Relaxed surfaces of LiNiSn (P21/m)

Miller indices refer to the conventional cell with roughly a = 9.4 Å, b = 4.4 Å, c = 9.7 Å, beta = 110.7°. A slab's termination, or an adsorbate's site, needn't be the most stable one. Unless it was free, the lattice is the bulk crystal's, which may come from another functional.

A (10-1) slab (16 Li, 16 Ni and 16 Sn atoms), relaxed in r2SCAN with the first 22 atoms held:
48
Lattice="4.3426 0 0 0 10.6261 0 0 0 29.955" pbc="T T F"
Ni 1.086 5.557 11.422
Ni 3.257 1.601 11.707
Sn 3.257 4.251 12.012
Li 3.257 7.098 12.085
Sn 3.257 9.778 12.6
Sn 1.086 1.285 13.221
Li 1.086 3.966 13.736
Sn 1.086 6.812 13.81
Ni 1.086 9.462 14.115
Ni 3.257 5.506 14.399
Li 3.257 8.251 14.927
Li 3.257 0.386 15.028
Sn 3.257 3.184 15.516
Ni 1.086 1.863 15.673
Li 1.086 4.855 16.172
Ni 1.086 7.606 16.254
Sn 1.086 10.114 16.648
Sn 3.257 6.481 17.061
Li 3.257 1.114 17.538
Ni 3.257 8.989 17.455
Ni 3.257 4.106 18.037
Sn 1.086 2.785 18.194
Li 3.257 5.181 7.114
Sn 3.257 8.062 7.623
Ni 1.086 6.922 7.921
Li 1.086 9.881 8.087
Ni 1.086 2.068 8.815
Sn 1.086 4.591 8.838
Sn 3.257 0.92 9.112
Ni 3.257 3.416 9.58
Li 3.257 6.135 9.691
Ni 3.257 9.16 10.103
Sn 1.086 7.868 10.318
Li 1.086 0.095 10.713
Li 1.086 2.888 11.032
Li 1.086 5.684 18.683
Li 1.086 8.399 18.775
Ni 3.257 7.35 19.606
Sn 3.257 9.906 19.792
Ni 1.086 0.764 19.957
Li 3.257 2.312 20.009
Sn 3.257 5 20.444
Ni 1.086 3.743 20.697
Sn 1.086 6.887 21.251
Ni 3.257 0.723 21.753
Li 1.086 9.565 21.994
Sn 1.086 1.752 22.3
Li 3.257 3.415 22.691

A (10-1) slab (32 Li, 32 Ni and 32 Sn atoms), relaxed in r2SCAN:
96
Lattice="8.6852 0 0 4.3426 10.6261 0 0 0 29.4352" pbc="T T F"
Sn 3.905 4.727 7.04
Sn 6.933 4.734 7.031
Li 3.246 1.637 7.39
Li 7.595 1.645 7.384
Sn 7.621 9.394 7.886
Sn 11.904 9.403 7.868
Li 9.765 5.074 8.152
Ni 3.287 6.814 8.28
Ni 7.554 6.806 8.296
Li 5.42 7.939 8.737
Ni 5.418 10.537 8.742
Ni 9.764 10.57 8.742
Li 9.764 7.818 8.912
Sn 1.076 2.405 9.244
Sn 5.423 2.482 9.185
Li 5.422 5.44 9.194
Ni 3.232 3.78 9.364
Ni 7.61 3.788 9.351
Li 7.584 0.751 10.048
Li 3.256 0.751 10.052
Ni 7.587 8.53 10.281
Ni 11.941 8.541 10.261
Sn 3.192 6.017 10.634
Sn 7.646 6.008 10.649
Sn 5.421 9.612 11.103
Sn 9.764 9.637 11.105
Li 9.767 4.41 11.243
Ni 5.419 7.098 11.419
Li 5.413 4.416 11.465
Ni 9.762 7.145 11.516
Ni 1.074 1.47 11.798
Ni 5.421 1.513 11.778
Sn 3.234 2.797 11.962
Sn 7.604 2.807 11.95
Li 3.247 0 12.635
Li 7.592 0.008 12.637
Li 3.255 7.805 12.772
Li 7.584 7.798 12.786
Ni 3.233 5.076 13.149
Ni 7.603 5.078 13.164
Ni 5.42 8.978 13.597
Ni 9.761 8.98 13.598
Li 5.442 3.503 13.813
Li 9.743 3.526 13.758
Sn 5.411 6.332 13.857
Sn 9.768 6.343 13.913
Sn 1.082 0.863 14.292
Sn 5.415 0.855 14.282
Sn 7.596 9.344 15.089
Sn 11.929 9.335 15.08
Sn 3.243 3.856 15.459
Sn 7.6 3.866 15.514
Li 3.268 6.673 15.614
Li 7.569 6.695 15.558
Ni 3.25 1.219 15.773
Ni 7.591 1.221 15.774
Ni 5.408 5.121 16.207
Ni 9.778 5.123 16.222
Li 1.071 2.394 16.599
Li 5.427 2.401 16.585
Li 5.419 10.191 16.734
Li 9.764 10.198 16.736
Sn 5.407 7.391 17.421
Sn 9.777 7.401 17.409
Ni 7.59 8.686 17.593
Ni 11.937 8.729 17.573
Ni 3.249 3.054 17.855
Li 7.598 5.783 17.906
Ni 7.592 3.101 17.953
Li 3.244 5.789 18.128
Sn 3.247 0.562 18.267
Sn 7.59 0.587 18.268
Sn 5.365 4.191 18.722
Sn 9.819 4.182 18.737
Ni 1.07 1.657 19.11
Ni 5.424 1.668 19.09
Li 5.427 9.448 19.323
Li 9.755 9.448 19.32
Ni 5.401 6.411 20.02
Ni 9.779 6.419 20.008
Sn 3.25 7.794 20.128
Li 7.589 4.759 20.177
Sn 7.588 7.717 20.186
Li 3.247 2.381 20.459
Li 7.591 2.26 20.634
Ni 7.59 10.255 20.629
Ni 11.936 10.288 20.629
Ni 5.457 3.393 21.075
Ni 9.724 3.385 21.091
Li 3.246 5.124 21.22
Sn 1.107 0.796 21.503
Sn 5.39 0.805 21.485
Li 5.416 8.554 21.987
Li 9.765 8.562 21.981
Sn 6.078 5.465 22.341
Sn 9.106 5.472 22.331

A (10-2) slab (24 Li, 24 Ni and 24 Sn atoms), relaxed in r2SCAN with the first 30 atoms held:
72
Lattice="4.3426 0 0 0 17.5886 0 0 0 28.6001" pbc="T T F"
Ni 1.086 10.188 11.434
Sn 1.086 12.765 11.477
Ni 1.086 0.354 11.906
Ni 3.257 14.015 11.929
Sn 3.257 16.576 12.122
Li 3.257 3.949 12.337
Li 3.257 11.267 12.717
Li 1.086 7.728 12.788
Li 1.086 15.046 13.167
Sn 1.086 2.419 13.383
Ni 3.257 1.052 13.599
Ni 1.086 4.98 13.576
Sn 3.257 6.23 14.028
Ni 3.257 8.807 14.071
Sn 1.086 10.239 14.13
Sn 3.257 13.432 14.379
Li 1.086 17.468 14.497
Ni 3.257 16.022 14.679
Li 3.257 3.474 14.907
Li 1.086 7.43 15.364
Ni 1.086 12.47 15.591
Li 3.257 11.024 15.774
Sn 1.086 15.06 15.891
Sn 3.257 0.665 16.14
Ni 1.086 2.097 16.199
Sn 1.086 4.674 16.243
Ni 3.257 5.924 16.694
Ni 1.086 9.852 16.671
Sn 3.257 8.485 16.888
Li 3.257 13.446 17.103
Sn 3.257 7.215 7.384
Li 3.257 11.905 7.463
Ni 1.086 8.316 7.583
Li 1.086 15.814 7.91
Li 3.257 1.547 7.977
Li 1.086 5.568 8.182
Sn 1.086 10.547 8.714
Ni 3.257 9.221 8.902
Ni 1.086 13.063 8.916
Sn 3.257 14.328 9.061
Sn 1.086 0.618 9.403
Sn 3.257 3.93 9.478
Ni 3.257 16.832 9.577
Ni 3.257 6.504 9.907
Li 1.086 7.967 9.894
Li 3.257 11.638 10.132
Li 1.086 15.445 10.555
Ni 1.086 2.934 10.715
Li 3.257 1.548 11.031
Sn 1.086 5.493 11.078
Sn 3.257 8.752 11.399
Li 3.257 3.269 17.616
Li 1.086 17.145 17.613
Li 1.086 7.034 18.011
Sn 1.086 11.953 18.044
Ni 3.257 10.571 18.387
Ni 1.086 14.484 18.372
Ni 3.257 0.694 18.702
Ni 1.086 4.482 18.815
Sn 1.086 1.958 18.899
Sn 3.257 15.764 18.875
Li 1.086 9.419 19.166
Sn 3.257 5.632 19.314
Ni 3.257 8.126 19.615
Li 3.257 13.023 19.796
Li 3.257 3.026 20.36
Li 1.086 17.009 20.437
Ni 1.086 11.629 20.488
Sn 3.257 10.339 20.936
Sn 1.086 7.232 20.952
Sn 1.086 14.072 21.225
Ni 3.257 15.244 21.292

A (31-3) slab (40 Li, 40 Ni and 40 Sn atoms), relaxed in r2SCAN with the first 34 atoms held:
120
Lattice="10.6261 0 0 -5.0944 15.2299 0 0 0 24.3606" pbc="T T F"
Ni -0.026 1.7 10.345
Sn 0.95 6.793 10.317
Ni 6.958 4.217 10.38
Ni 1.601 11.82 10.399
Sn -2.746 9.237 10.473
Sn 8.278 5.993 11.638
Ni 3.93 3.41 11.713
Ni -1.426 11.013 11.732
Sn 4.582 8.437 11.795
Ni 5.557 13.53 11.767
Sn 4.246 0.768 11.884
Li 9.06 3.214 12.037
Sn 1.28 3.252 11.974
Li 2.72 5.688 12.143
Li 5.48 5.74 12.056
Ni 2.074 8.233 12.132
Li -0.677 8.19 12.202
Ni 3.457 10.712 12.229
Li 6.208 10.755 12.158
Li 2.812 13.257 12.218
Li 1.566 0.501 12.324
Li 0.051 13.204 12.305
Sn 9.346 0.463 12.387
Sn 6.38 2.947 12.477
Ni 6.696 0.305 12.648
Ni -0.026 5.414 12.594
Ni 6.958 7.932 12.629
Sn 0.95 10.508 12.566
Sn -2.746 12.952 12.722
Sn -2.348 9.708 13.888
Ni 0.026 2.015 14.016
Ni 3.93 7.124 13.962
Sn 4.582 12.151 14.044
Ni -1.426 14.728 13.981
Sn -0.476 8.422 7.163
Sn 4.599 0.997 7.275
Li 3.885 10.901 7.264
Li 0.384 13.575 7.299
Li 6.284 3.346 7.375
Sn 3.129 13.642 7.402
Li 10.046 0.713 7.502
Ni 9.213 3.532 7.528
Li 2.937 5.702 7.537
Li 7.243 8.264 7.539
Li -2.62 13.514 7.495
Sn 6.661 10.991 7.613
Li 0.123 5.772 7.69
Ni 5.548 6.042 7.908
Sn 4.344 8.197 7.882
Ni 2.208 0.938 7.95
Sn 0.953 3.084 8.014
Ni 3.471 3.105 8.006
Sn 1.162 10.821 7.961
Ni 6.957 0.446 8.104
Sn 7.96 5.566 8.124
Ni 1.788 8.222 8.254
Ni -1.647 10.331 8.333
Ni 5.381 13.056 8.255
Sn 8.251 2.21 9.38
Ni -1.387 7.383 9.383
Ni -1.203 14.889 9.398
Sn 4.539 4.652 9.632
Ni 5.482 9.74 9.625
Li 5.449 2.026 9.748
Sn -0.857 12.355 9.651
Sn -3.881 14.703 9.693
Ni 2.026 4.521 9.847
Li 3.986 14.759 9.834
Li -0.679 4.478 9.926
Ni 3.479 6.994 9.949
Li 6.284 7.063 9.947
Li 2.662 1.962 10.035
Li 2.8 9.545 10.013
Li 0.111 9.478 10.082
Li -3.511 11.99 10.112
Sn 4.208 11.94 10.154
Sn 1.272 14.475 10.195
Sn 4.26 4.469 14.166
Li -1.583 6.954 14.248
Sn 1.324 7.004 14.207
Li 7.964 1.753 14.325
Li 2.732 9.4 14.348
Li 5.421 9.467 14.279
Li -0.752 11.882 14.414
Ni 2.052 11.951 14.412
Li -4.416 14.466 14.434
Li 1.546 4.185 14.527
Ni 3.506 14.424 14.514
Li 5.178 1.689 14.612
Sn -1.213 4.242 14.668
Sn 6.389 6.59 14.709
Ni 0.05 9.205 14.735
Sn 0.993 14.293 14.728
Sn 2.376 1.504 14.98
Ni 6.735 4.055 14.963
Ni -3.707 11.561 14.978
Ni 7.178 8.613 16.028
Ni 0.151 5.889 16.106
Ni 3.744 10.722 16.107
Sn -2.428 13.379 16.236
Sn 9.673 0.63 16.346
Ni 3.669 3.269 16.256
Ni 7.155 0.61 16.355
Ni 8.418 2.777 16.411
Sn 4.369 8.123 16.4
Sn 1.188 10.748 16.479
Ni -0.016 12.902 16.453
Sn -1.13 7.954 16.748
Li 5.409 13.172 16.671
Ni 1.413 0.183 16.833
Li -1.711 10.68 16.822
Li 2.595 13.242 16.823
Li 0.58 3.002 16.859
Li 8.151 5.431 16.865
Li 4.342 0.369 16.986
Sn 2.402 5.302 16.958
Sn 6.027 2.717 17.086
Li 5.148 5.37 17.061
Li 1.647 8.043 17.097
Sn 6.008 10.522 17.198
